Relaxed point defects in MgZnSn2As4 (I-4)

Each is one defect in a periodic cell, named by the atoms that it adds and removes. Nearby atoms may have rearranged, and its site needn't be the most stable one. Unless it was free, the lattice is the bulk crystal's, which may come from another functional.

One interstitial Ni atom (As24Mg6NiSn12Zn6, charge +2, atomic moments summing to 1.6 μB), loosely relaxed in HSE06:
49
Lattice="2.9711 -8.9134 -5.9239 2.9711 8.9134 -5.9239 8.9134 -2.9711 5.9239" pbc="T T T"
Zn 5.957 -2.972 -8.887
As 7.375 -1.541 -7.461
As 4.532 1.529 -7.458
As 4.557 -4.367 -7.393
Mg 3.061 2.999 -5.962
Mg 2.992 -8.895 -5.904
Sn 5.961 -5.947 -5.884
Mg 8.906 -2.953 -5.94
Sn 5.948 -0.01 -5.916
Sn 11.872 0.007 -5.885
As 4.415 -7.382 -4.388
As 7.503 -4.478 -4.418
As 13.461 -4.463 -4.37
As 10.332 -1.454 -4.404
As 4.392 -1.444 -4.417
As 7.49 1.442 -4.425
As 4.408 4.527 -4.411
Sn 5.957 -8.918 -2.957
Zn 2.994 -5.949 -2.952
Sn 5.925 -2.982 -2.962
Zn 3.043 0.019 -2.955
Zn 8.865 -0.035 -3.006
Sn 5.951 2.976 -2.986
Zn 8.863 -5.893 -2.934
Sn 11.873 -2.96 -2.945
As 10.288 1.448 -1.578
As 7.47 4.552 -1.564
As 10.31 -10.488 -1.481
As 7.502 -7.379 -1.527
As 4.406 -4.519 -1.516
As 10.366 -4.54 -1.529
As 7.485 -1.457 -1.524
As 1.57 -1.384 -1.512
As 4.418 1.462 -1.53
Mg 5.95 -5.955 -0.017
Mg 11.869 -5.947 0.022
Sn 2.998 -2.951 0.009
Sn 8.889 -3.036 0.001
Mg 5.938 -0.002 -0.032
Sn 8.925 3.108 0.01
Ni 9.315 0.409 0.435
As 10.477 -7.495 1.539
As 7.365 -4.459 1.549
As 4.542 -1.508 1.511
As 10.397 -1.5 1.502
As 7.398 1.519 1.515
Zn 5.957 -2.96 2.924
Sn 8.983 -5.928 2.985
Sn 8.911 0.01 3.147

One interstitial Ni atom (As24Mg6NiSn12Zn6, charge +1, atomic moments summing to 0.9 μB), loosely relaxed in HSE06:
49
Lattice="2.9711 -8.9134 -5.9239 2.9711 8.9134 -5.9239 8.9134 -2.9711 5.9239" pbc="T T T"
Zn 6.015 -3.028 -8.856
As 7.364 -1.525 -7.45
As 4.505 -4.46 -7.352
As 4.504 1.573 -7.445
Sn 6.04 -5.99 -5.886
Mg 2.964 -2.953 -5.906
Mg 8.898 -2.948 -5.943
Sn 5.922 0.01 -5.933
As 4.408 -7.37 -4.4
As 7.517 -4.474 -4.394
As 13.403 -4.484 -4.412
As 4.415 -1.449 -4.404
As 10.327 -1.428 -4.431
As 7.492 1.441 -4.441
As 4.403 4.49 -4.429
Ni 12.326 -6.417 -3.425
Sn 5.951 -8.913 -2.973
Zn 2.98 -5.932 -2.966
Sn 5.951 -2.968 -2.954
Sn 11.863 -2.917 -2.962
Zn 2.998 -0.032 -2.964
Zn 8.892 -0.005 -3.011
Sn 5.942 2.948 -3.005
Zn 8.902 -5.92 -2.949
As 10.355 1.408 -1.585
As 7.425 4.548 -1.573
As 10.311 -10.523 -1.475
As 7.489 -7.372 -1.527
As 4.418 -4.52 -1.523
As 10.367 -4.506 -1.527
As 1.553 -1.441 -1.527
As 7.505 -1.427 -1.526
As 4.447 1.4 -1.533
Sn 8.925 3.006 -0.16
Sn 8.917 -8.9 0.004
Mg 5.957 -5.941 -0.018
Sn 2.992 -2.972 -0.004
Sn 8.921 -2.98 0.001
Mg 0.063 -0.015 -0.002
Mg 5.974 -0.026 -0.014
Mg 11.863 0.017 -0.015
As 10.475 -7.476 1.512
As 7.376 -4.418 1.513
As 10.5 -1.567 1.508
As 4.527 -1.518 1.511
As 7.401 1.537 1.544
Sn 8.935 -5.944 2.936
Zn 5.942 -2.983 2.921
Sn 8.956 -0.157 3.026

One interstitial Ni atom (As24Mg6NiSn12Zn6), loosely relaxed in HSE06:
49
Lattice="2.9711 -8.9134 -5.9239 2.9711 8.9134 -5.9239 8.9134 -2.9711 5.9239" pbc="T T T"
Zn 5.966 -3.022 -8.886
Sn 8.913 -0.012 -8.874
As 4.53 -4.404 -7.401
As 7.356 -1.55 -7.442
As 4.489 1.584 -7.427
Sn 5.98 -5.972 -5.915
Mg 2.987 -2.964 -5.935
Mg 8.897 -2.964 -5.926
Sn 5.923 0.009 -5.933
Mg 2.996 8.887 -5.917
As 4.404 -7.392 -4.396
As 7.501 -4.504 -4.397
As 13.418 -4.503 -4.384
As 4.409 -1.447 -4.397
As 10.347 -1.434 -4.425
As 7.483 1.441 -4.42
As 4.419 4.497 -4.407
Ni 12.323 -6.454 -3.556
Zn 2.971 -5.947 -2.969
Zn 8.905 -5.943 -2.966
Sn 5.959 -2.977 -2.961
Sn 11.885 -2.942 -2.958
Zn 2.996 -0.02 -2.955
Zn 8.908 -0.008 -3.007
Sn 5.954 2.966 -2.966
As 10.352 1.416 -1.577
As 10.366 -10.476 -1.504
As 7.479 -7.367 -1.517
As 4.42 -4.525 -1.529
As 10.368 -4.528 -1.538
As 1.548 -1.436 -1.516
As 7.51 -1.433 -1.529
As 4.44 1.405 -1.518
As 7.467 4.552 -1.54
Sn 8.912 2.969 -0.098
Sn 8.926 -8.91 -0.014
Mg 5.952 -5.939 -0.002
Sn 2.993 -2.979 -0.004
Sn 8.938 -2.988 -0.006
Mg 5.983 -0.026 -0.01
Mg 11.851 0.036 0.012
As 10.476 -7.473 1.502
As 7.383 -4.41 1.522
As 10.494 -1.563 1.52
As 4.523 -1.521 1.517
As 7.363 1.531 1.518
Sn 8.936 -5.948 2.945
Zn 5.959 -2.958 2.945
Sn 8.961 -0.048 2.969

One interstitial Ni atom (As24Mg6NiSn12Zn6, charge +4), relaxed in HSE06:
49
Lattice="2.9711 -8.9134 -5.9239 2.9711 8.9134 -5.9239 8.9134 -2.9711 5.9239" pbc="T T T"
Mg 5.944 -0.068 -11.77
Zn 6.098 -2.969 -8.925
As 4.514 -4.407 -7.578
As 7.35 -1.5 -7.456
As 4.533 1.602 -7.435
Mg 8.914 -2.951 -5.987
Mg 2.993 -2.92 -5.911
Sn 5.912 0.009 -5.897
Mg 8.918 2.951 -5.934
Sn 5.951 -5.928 -5.825
As 10.281 -1.363 -4.493
As 4.341 -7.372 -4.381
As 7.489 -4.413 -4.411
As 4.405 -1.434 -4.368
As 7.465 1.452 -4.422
As 4.413 4.471 -4.447
As 13.237 -4.628 -4.294
Sn 5.947 -8.895 -2.96
Zn 2.976 -5.88 -2.96
Zn 8.839 -5.945 -3.029
Sn 11.844 -2.757 -2.986
Zn 8.864 0.017 -2.997
Sn 5.913 2.947 -2.96
Sn 5.948 -2.938 -2.879
Zn 2.994 -0.049 -2.868
Ni 11.853 -5.975 -2.836
As 10.352 -4.467 -1.664
As 7.502 -7.347 -1.559
As 10.376 1.37 -1.603
As 7.454 4.532 -1.598
As 10.301 -10.552 -1.469
As 4.42 -4.521 -1.513
As 1.534 -1.454 -1.466
As 7.55 -1.412 -1.488
As 4.379 1.46 -1.483
Sn 8.923 2.959 -0.191
Sn 8.927 -8.868 -0.014
Sn 3.008 -2.983 0.025
Mg 5.957 0.036 0.041
Mg 11.851 0.007 0.002
Sn 8.887 -2.998 0.091
As 10.495 -7.448 1.477
As 7.37 -4.473 1.539
As 10.548 -1.617 1.518
As 4.529 -1.502 1.515
As 7.533 1.577 1.57
Zn 5.934 -2.968 2.912
Sn 8.96 -5.956 2.978
Sn 8.937 -0.21 3

One interstitial Ni atom (As24Mg6NiSn12Zn6, charge +3, atomic moments summing to 2.3 μB), relaxed in HSE06:
49
Lattice="2.9711 -8.9134 -5.9239 2.9711 8.9134 -5.9239 8.9134 -2.9711 5.9239" pbc="T T T"
Mg 5.965 -0.043 -11.794
Zn 6.025 -2.981 -8.905
As 4.494 -4.469 -7.469
As 7.348 -1.516 -7.461
As 4.537 1.599 -7.439
Mg 8.903 -2.963 -5.981
Mg 2.978 -2.962 -5.853
Sn 5.916 0.005 -5.913
Sn 5.994 -5.97 -5.842
As 10.281 -1.387 -4.481
As 4.374 -7.374 -4.382
As 13.288 -4.551 -4.361
As 7.502 -4.434 -4.406
As 4.409 -1.438 -4.383
As 7.467 1.457 -4.439
As 4.391 4.496 -4.44
Sn 5.948 -8.91 -2.964
Zn 2.992 -5.898 -2.952
Zn 8.842 -5.931 -2.979
Sn 11.851 -2.784 -2.98
Zn 8.868 0.02 -3.013
Sn 5.912 2.957 -2.99
Sn 5.948 -2.942 -2.912
Zn 2.988 -0.045 -2.911
Ni 11.918 -5.924 -2.836
As 10.369 -4.456 -1.564
As 10.361 1.391 -1.606
As 7.441 4.522 -1.588
As 10.308 -10.555 -1.477
As 7.493 -7.367 -1.536
As 4.414 -4.5 -1.515
As 1.535 -1.439 -1.496
As 7.511 -1.388 -1.505
As 4.408 1.432 -1.512
Sn 8.908 2.952 -0.163
Sn 8.929 -8.894 -0.01
Mg 5.939 -5.95 -0.021
Sn 2.993 -2.963 0.02
Mg 5.959 0.046 0.039
Mg 11.861 0.023 -0.019
Sn 8.87 -2.958 0.056
As 10.471 -7.479 1.512
As 7.363 -4.449 1.517
As 10.542 -1.597 1.494
As 4.535 -1.504 1.515
As 7.525 1.564 1.607
Zn 5.926 -2.983 2.92
Sn 8.943 -5.942 2.956
Sn 8.948 -0.211 2.996
